Relaxed surfaces of IrAu4Pd11Sb6Sn10 (P-3m1)

Miller indices refer to the conventional cell with roughly a = 8.2 Å, c = 11.0 Å. A slab's termination, or an adsorbate's site, needn't be the most stable one. Unless it was free, the lattice is the bulk crystal's, which may come from another functional.

A (10-10) slab (8 Au, 2 Ir, 22 Pd, 12 Sb and 20 Sn atoms), relaxed in LDA with the first 24 atoms held:
64
Lattice="8.1704 0 0 0 11.0379 0 0 0 27.4274" pbc="T T F"
Pd 0 8.281 11.929
Au 0 0 11.972
Ir 4.085 0 11.972
Pd 0 2.757 12.015
Pd 4.085 2.856 11.972
Pd 0 5.519 11.972
Au 4.085 5.519 11.972
Pd 4.085 8.182 11.972
Sb 2.125 1.439 13.104
Sb 6.046 1.439 13.104
Sn 1.972 6.912 13.192
Sn 6.198 6.912 13.192
Sb 4.085 9.599 14.236
Sn 0 4.203 14.33
Sn 0 9.527 14.33
Sn 4.085 4.126 14.411
Au 2.043 0 15.51
Au 6.128 0 15.51
Pd 2.005 2.757 15.488
Pd 6.165 2.757 15.488
Pd 2.043 5.519 15.51
Pd 6.128 5.519 15.51
Pd 2.08 8.281 15.531
Pd 6.09 8.281 15.531
Sb 0 9.547 7.183
Sn 4.085 9.501 7.306
Sn 0 4.11 7.573
Sn 4.085 4.228 7.603
Au 1.973 0.02 8.337
Au 6.197 0.02 8.337
Pd 1.976 8.329 8.522
Pd 6.194 8.329 8.522
Pd 2.106 2.76 8.557
Pd 6.064 2.76 8.557
Pd 2.022 5.53 8.57
Pd 6.148 5.53 8.57
Sn 4.085 6.992 9.477
Sb 4.085 1.265 9.594
Sn 0 1.455 9.567
Sn 0 6.907 9.591
Sn 1.974 4.132 10.826
Sn 6.196 4.132 10.826
Sb 2.122 9.599 10.842
Sb 6.048 9.599 10.842
Sn 4.085 6.831 16.632
Sn 0 6.943 16.586
Sb 0 1.473 16.733
Sn 4.085 1.506 16.682
Sn 2.114 4.044 17.886
Sn 6.057 4.044 17.886
Sb 1.971 9.581 17.976
Sb 6.2 9.581 17.976
Ir 0 0.045 18.869
Au 0 5.489 18.936
Pd 4.085 5.5 18.911
Pd 4.085 8.256 18.88
Pd 0 2.807 19.021
Pd 0 8.201 19.035
Au 4.085 10.988 19.037
Pd 4.085 2.67 19.054
Sb 1.928 1.323 20.123
Sb 6.243 1.323 20.123
Sn 2.119 6.881 20.059
Sn 6.052 6.881 20.059

A (10-10) slab (8 Au, 2 Ir, 22 Pd, 12 Sb and 20 Sn atoms), relaxed in LDA with the first 28 atoms held:
64
Lattice="8.1704 0 0 0 11.0379 0 0 0 28.3768" pbc="T T F"
Pd 0 8.281 11.834
Au 0 0 11.877
Ir 4.085 0 11.877
Pd 0 2.757 11.92
Pd 4.085 2.856 11.877
Pd 0 5.519 11.877
Au 4.085 5.519 11.877
Pd 4.085 8.182 11.877
Sb 2.125 1.439 13.009
Sb 6.046 1.439 13.009
Sn 1.972 6.912 13.097
Sn 6.198 6.912 13.097
Sb 4.085 9.599 14.141
Sn 0 4.203 14.236
Sn 0 9.527 14.236
Sn 4.085 4.126 14.317
Au 2.043 0 15.415
Au 6.128 0 15.415
Pd 2.005 2.757 15.393
Pd 6.165 2.757 15.393
Pd 2.043 5.519 15.415
Pd 6.128 5.519 15.415
Pd 2.08 8.281 15.437
Pd 6.09 8.281 15.437
Sn 0 6.912 16.513
Sn 4.085 1.511 16.594
Sn 4.085 6.835 16.594
Sb 0 1.439 16.689
Sn 4.085 9.489 7.234
Sn 4.085 4.229 7.449
Sn 0 4.086 7.469
Pd 2.087 2.75 8.45
Pd 6.084 2.75 8.45
Au 2.097 11.021 8.357
Au 6.073 11.021 8.357
Pd 2.004 5.51 8.464
Pd 6.166 5.51 8.464
Pd 2.062 8.292 8.493
Pd 6.108 8.292 8.493
Sn 0 1.372 9.431
Sn 4.085 6.906 9.414
Sn 0 6.936 9.482
Sb 4.085 1.421 9.59
Sn 1.96 4.125 10.718
Sn 6.211 4.125 10.718
Sb 2.114 9.601 10.755
Sb 6.056 9.601 10.755
Sn 2.11 4.159 17.806
Sn 6.06 4.159 17.806
Sb 2.025 9.754 17.871
Sb 6.145 9.754 17.871
Pd 0 8.274 18.673
Pd 4.085 8.352 18.825
Pd 0 2.845 18.912
Pd 4.085 2.775 18.93
Pd 4.085 5.596 18.939
Au 4.085 0.072 19.046
Au 0 5.548 18.984
Ir 0 0.036 19.097
Sb 1.957 1.495 20.13
Sb 6.213 1.495 20.13
Sn 2.074 7.1 20.054
Sn 6.097 7.1 20.054
Sb 0 9.321 21.061

A (01-11) slab (8 Au, 2 Ir, 22 Pd, 12 Sb and 20 Sn atoms), relaxed in LDA with the first 28 atoms held:
64
Lattice="8.1704 0 0 -4.0852 13.1111 0 0 0 26.2338" pbc="T T F"
Sn 0 8.63 11.362
Sb 2.125 1.997 11.468
Sb 6.046 1.997 11.468
Sn 4.085 8.609 11.472
Au 0 3.819 11.645
Ir 4.085 3.819 11.645
Pd -2.043 10.374 11.645
Pd 2.043 10.374 11.645
Sb 2.125 5.641 11.821
Sb 6.046 5.641 11.821
Sn 0 12.14 11.818
Sn 4.085 12.119 11.927
Pd 0 1.474 13.096
Pd -2.005 8.038 13.117
Pd 2.005 8.038 13.117
Pd 4.085 1.414 13.186
Sb 4.085 3.829 14.327
Sn -2.113 10.452 14.348
Sn 2.113 10.452 14.348
Sn 0 3.82 14.446
Au 2.043 5.728 14.623
Au 6.128 5.728 14.623
Au 0 12.283 14.623
Pd 4.085 12.283 14.623
Sn 4.085 7.636 14.801
Sn 1.972 1.003 14.898
Sn 6.198 1.003 14.898
Sb 0 7.627 14.919
Pd 4.067 10.959 7.625
Pd 2.138 4.507 7.704
Sb -0.007 0.256 8.305
Sn 1.913 6.915 8.41
Sn 4.126 0.053 8.482
Sn -1.927 6.759 8.467
Au 6.168 2.016 8.637
Au 2.064 1.983 8.677
Au 4.094 8.565 8.724
Sn -0.107 3.915 8.766
Pd -0.03 8.628 8.767
Sn -1.942 10.381 8.942
Sn 1.891 10.413 8.921
Sb 4.181 3.715 8.995
Pd 4.068 6.191 10.015
Pd -2.118 12.766 10.161
Pd 2.134 12.772 10.219
Pd 0.006 6.204 10.271
Pd 2.05 3.432 16.082
Pd 6.105 3.427 16.075
Pd 0.137 10.037 16.07
Pd 3.959 9.978 16.193
Pd 4.093 5.22 16.634
Pd -2.022 11.611 16.725
Ir -0.019 7.631 17.41
Sn 3.815 12.389 17.426
Pd 1.85 1.075 17.531
Pd 6.159 1.131 17.559
Au 3.989 7.661 17.642
Sn 0.273 12.38 17.58
Sn 4.009 2.648 17.742
Sn -0.021 2.964 17.768
Sb -1.761 5.733 17.781
Sb 1.773 5.775 17.765
Sb -1.982 9.263 17.955
Sb 1.896 9.428 17.979

A (10-11) slab (8 Au, 2 Ir, 22 Pd, 12 Sb and 20 Sn atoms), relaxed in LDA with the first 28 atoms held:
64
Lattice="8.1704 0 0 4.0852 13.1111 0 0 0 26.2338" pbc="T T F"
Sn 1.972 0.313 11.338
Sn 6.198 0.313 11.338
Sn 4.085 6.748 11.309
Sb 8.17 6.86 11.268
Pd 2.005 5.05 11.647
Pd 6.165 5.05 11.647
Pd 4.085 11.591 11.663
Pd 8.17 11.697 11.68
Sn 8.17 3.209 11.842
Sn 4.085 3.317 11.815
Sb 6.21 9.893 11.868
Sb 10.131 9.893 11.868
Au 4.085 0.828 13.117
Pd 8.17 0.828 13.117
Au 6.128 7.383 13.117
Au 10.213 7.383 13.117
Sb 2.125 4.874 14.366
Sb 6.046 4.874 14.366
Sn 8.17 11.449 14.419
Sn 4.085 11.558 14.392
Pd 4.085 3.07 14.554
Pd 8.17 3.176 14.571
Pd 6.09 9.716 14.587
Pd 10.25 9.716 14.587
Sn 1.972 1.342 14.896
Sn 6.198 1.342 14.896
Sn 8.17 8.018 14.925
Sb 4.085 7.907 14.966
Au 8.172 4.34 7.732
Pd 4.086 4.395 7.665
Sn 8.171 1.855 8.448
Sb 6.198 8.747 8.39
Sb 10.146 8.745 8.391
Sn 4.085 2.004 8.5
Pd 8.171 6.928 8.641
Pd 4.088 7.03 8.671
Pd 2.086 0.225 8.754
Pd 6.086 0.226 8.754
Sn 4.086 11.725 8.886
Sn 2.118 5.287 9
Sn 6.055 5.286 9
Sb 8.171 11.686 8.991
Pd 2.025 2.718 10.11
Pd 6.144 2.718 10.11
Au 4.086 9.295 10.147
Ir 8.172 9.29 10.098
Ir 4.085 5.482 16.083
Au 8.171 5.468 16.134
Pd 6.106 12.031 16.105
Pd 10.235 12.031 16.105
Sn 8.17 2.798 17.232
Sb 4.083 3.049 17.236
Sn 6.185 9.638 17.313
Sn 10.154 9.636 17.313
Pd 8.169 7.898 17.514
Pd 2.149 1.227 17.56
Pd 6.019 1.227 17.56
Pd 4.086 8.034 17.571
Sn 8.169 12.457 17.746
Sb 2.143 6.205 17.844
Sb 6.028 6.203 17.841
Sn 4.085 12.668 17.77
Au 1.976 3.737 18.715
Au 6.191 3.736 18.715

A (11-20) slab (12 Au, 3 Ir, 33 Pd, 18 Sb and 30 Sn atoms), relaxed in LDA with the first 32 atoms held:
96
Lattice="11.0379 0 0 0 14.1515 0 0 0 24.6149" pbc="T T F"
Sb 1.439 1.132 11.245
Sb 9.599 13.02 11.245
Au 0 3.538 11.327
Pd 5.519 3.538 11.327
Pd 8.281 3.56 11.29
Sn 4.126 5.856 11.257
Sn 6.912 8.296 11.257
Au 0 10.614 11.327
Pd 2.757 10.592 11.29
Pd 5.519 10.614 11.327
Sn 6.912 1.22 11.397
Pd 2.757 3.516 11.365
Sb 9.599 5.944 11.409
Sb 1.439 8.208 11.409
Pd 8.281 10.635 11.365
Sn 4.126 12.932 11.397
Au 0 0 13.37
Pd 2.757 0.043 13.37
Pd 5.519 0 13.37
Sn 4.203 2.359 13.37
Sn 9.527 2.359 13.37
Sn 6.912 4.636 13.37
Sb 1.439 4.812 13.37
Ir 0 7.076 13.37
Pd 2.856 7.076 13.37
Au 5.519 7.076 13.37
Pd 8.182 7.076 13.37
Sb 9.599 9.34 13.37
Sn 4.126 9.515 13.37
Sn 1.511 11.793 13.37
Sn 6.835 11.793 13.37
Pd 8.281 14.108 13.37
Sb 9.234 5.808 7.052
Sb 1.804 8.343 7.052
Sb 1.129 1.209 7.202
Sn 6.664 1.25 7.195
Sn 4.374 12.902 7.195
Sb 9.909 12.942 7.202
Pd 5.436 3.59 7.424
Au 10.927 3.657 7.427
Sn 3.954 5.766 7.414
Sn 7.084 8.385 7.414
Au 0.111 10.494 7.427
Pd 5.602 10.561 7.424
Pd 2.653 3.38 7.476
Pd 8.188 3.419 7.482
Pd 2.85 10.733 7.482
Pd 8.385 10.772 7.476
Au 0 7.076 8.649
Pd 2.815 0.134 8.981
Pd 8.223 14.017 8.981
Pd 5.519 7.076 9.238
Ir 0 0 9.345
Sb 9.517 2.173 9.324
Sn 4.142 2.407 9.349
Sn 1.456 4.798 9.328
Sn 6.845 4.753 9.293
Sn 4.193 9.398 9.293
Sn 9.582 9.353 9.328
Sn 6.895 11.744 9.349
Sb 1.521 11.979 9.324
Au 5.519 0 9.434
Pd 8.333 6.991 9.363
Pd 2.705 7.161 9.363
Sn 6.926 1.256 15.321
Pd 2.751 3.564 15.334
Sb 9.63 5.892 15.322
Sb 1.408 8.259 15.322
Pd 8.287 10.588 15.334
Sn 4.112 12.896 15.321
Pd 5.51 3.52 15.422
Pd 5.528 10.632 15.422
Sb 1.551 1.185 15.455
Au 0.002 3.479 15.517
Pd 8.301 3.526 15.488
Sn 4.132 5.834 15.466
Sn 6.906 8.317 15.466
Pd 2.737 10.625 15.488
Au 11.036 10.673 15.517
Sb 9.487 12.966 15.455
Ir 0 0 17.06
Au 5.519 0 17.298
Pd 8.223 0.095 17.298
Sn 6.876 4.846 17.309
Pd 2.724 7.092 17.269
Pd 5.519 7.076 17.303
Pd 8.314 7.06 17.269
Sn 4.162 9.306 17.309
Pd 2.815 14.057 17.298
Sn 4.045 2.331 17.398
Au 0 7.076 17.382
Sn 6.993 11.82 17.398
Sn 1.511 4.746 17.514
Sn 9.527 9.406 17.514
Sb 9.762 2.2 17.629
Sb 1.276 11.952 17.629
